Relaxed structures: P42/mnm RuO2(110) on P-3m1 Ge2Sb2Te5(0001)

5 cells of RuO2(110) on 6 of Ge2Sb2Te5(0001), with [1-1-2] along [11-20]; the film is strained by −0.4% and −4.4% in the plane and +1.0% along its normal. The learned potential PET-MAD placed the film on the substrate, for up to three pairs of terminations. DFT then relaxed up to 6 Å on each side of the interface, with the rest of the substrate held and the rest of the film rigid, and the same atoms of each slab alone.

The strained slab of P42/mnm RuO2(110) alone (80 O and 40 Ru atoms), relaxed in r2SCAN+rVV10:
120
Lattice="-8.4865 0 0 2.1216 -11.0243 0 0 0 25.6" pbc="T T F"
O -3.247 -9.151 6.788
O -5.369 -6.946 6.788
O -7.49 -4.741 6.788
O -1.125 -2.537 6.788
O -3.247 -0.332 6.788
Ru -2.194 -10.261 7.897
Ru -4.316 -8.056 7.897
Ru -6.438 -5.851 7.897
Ru -0.073 -3.647 7.896
Ru -2.194 -1.442 7.897
O -5.604 -9.445 7.981
O -0.902 -8.876 7.993
O 0.761 -7.24 7.981
O -3.024 -6.671 7.993
O -1.36 -5.035 7.981
O -5.146 -4.466 7.993
O -3.482 -2.83 7.981
O -7.267 -2.261 7.993
O -5.604 -0.625 7.981
O -0.902 -0.056 7.993
Ru 0.99 -9.16 8.14
Ru -1.132 -6.956 8.14
Ru -3.253 -4.751 8.14
Ru -5.375 -2.546 8.14
Ru -7.497 -0.341 8.14
O -3.254 -9.158 9.23
O -5.376 -6.953 9.23
O -7.498 -4.748 9.23
O -1.133 -2.543 9.23
O -3.254 -0.339 9.23
O 0.995 -9.155 10
O -1.127 -6.95 10
O -3.249 -4.745 10
O -5.37 -2.54 10
O -7.492 -0.335 10
Ru -6.432 -10.258 11.238
O -1.347 -9.43 11.188
Ru -3.25 -9.155 11.163
O -5.153 -8.88 11.19
Ru -0.067 -8.053 11.238
O -3.469 -7.226 11.188
Ru -5.372 -6.95 11.163
O 1.212 -6.675 11.19
Ru -2.189 -5.848 11.238
O -5.59 -5.021 11.188
Ru -7.493 -4.746 11.163
O -0.91 -4.47 11.19
Ru -4.31 -3.643 11.238
O -7.712 -2.816 11.188
Ru -1.128 -2.541 11.163
O -3.031 -2.265 11.19
Ru -6.432 -1.438 11.238
O -1.347 -0.611 11.188
Ru -3.25 -0.336 11.163
O -5.153 -0.061 11.19
O 0.994 -9.155 12.46
O -1.128 -6.951 12.46
O -3.25 -4.746 12.46
O -5.371 -2.541 12.46
O -7.493 -0.336 12.46
O -3.252 -9.158 13.143
O -5.374 -6.953 13.143
O -7.495 -4.748 13.143
O -1.13 -2.543 13.143
O -3.252 -0.338 13.143
Ru -2.191 -10.26 14.379
O -5.592 -9.435 14.404
Ru 0.991 -9.156 14.421
O -0.912 -8.879 14.399
Ru -4.313 -8.055 14.379
O 0.773 -7.23 14.404
Ru -1.131 -6.952 14.421
O -3.034 -6.674 14.399
Ru -6.434 -5.85 14.379
O -1.349 -5.025 14.404
Ru -3.252 -4.747 14.421
O -5.155 -4.469 14.399
Ru -0.069 -3.645 14.379
O -3.471 -2.82 14.404
Ru -5.374 -2.542 14.421
O -7.277 -2.264 14.399
Ru -2.191 -1.441 14.379
O -5.592 -0.615 14.404
Ru -7.496 -0.337 14.421
O -0.912 -0.059 14.399
O -3.25 -9.154 15.611
O -5.371 -6.949 15.611
O -7.493 -4.744 15.611
O -1.128 -2.539 15.611
O -3.25 -0.335 15.611
O 0.987 -9.159 16.368
O -1.134 -6.955 16.368
O -3.256 -4.75 16.368
O -5.377 -2.545 16.368
O -7.499 -0.34 16.368
Ru -3.253 -9.159 17.487
Ru -5.375 -6.954 17.487
Ru -7.497 -4.749 17.487
Ru -1.132 -2.544 17.487
Ru -3.253 -0.339 17.487
O -1.357 -9.442 17.638
O -5.149 -8.875 17.628
O -3.479 -7.237 17.638
O 1.216 -6.67 17.628
O -5.6 -5.032 17.638
O -0.906 -4.465 17.628
O -7.722 -2.827 17.638
O -3.028 -2.26 17.628
O -1.357 -0.622 17.638
O -5.149 -0.055 17.628
Ru -6.44 -10.258 17.676
Ru -0.075 -8.053 17.676
Ru -2.196 -5.848 17.676
Ru -4.318 -3.643 17.676
Ru -6.44 -1.439 17.676
O 0.991 -9.15 18.806
O -1.131 -6.945 18.806
O -3.253 -4.74 18.806
O -5.374 -2.535 18.806
O -7.496 -0.33 18.806
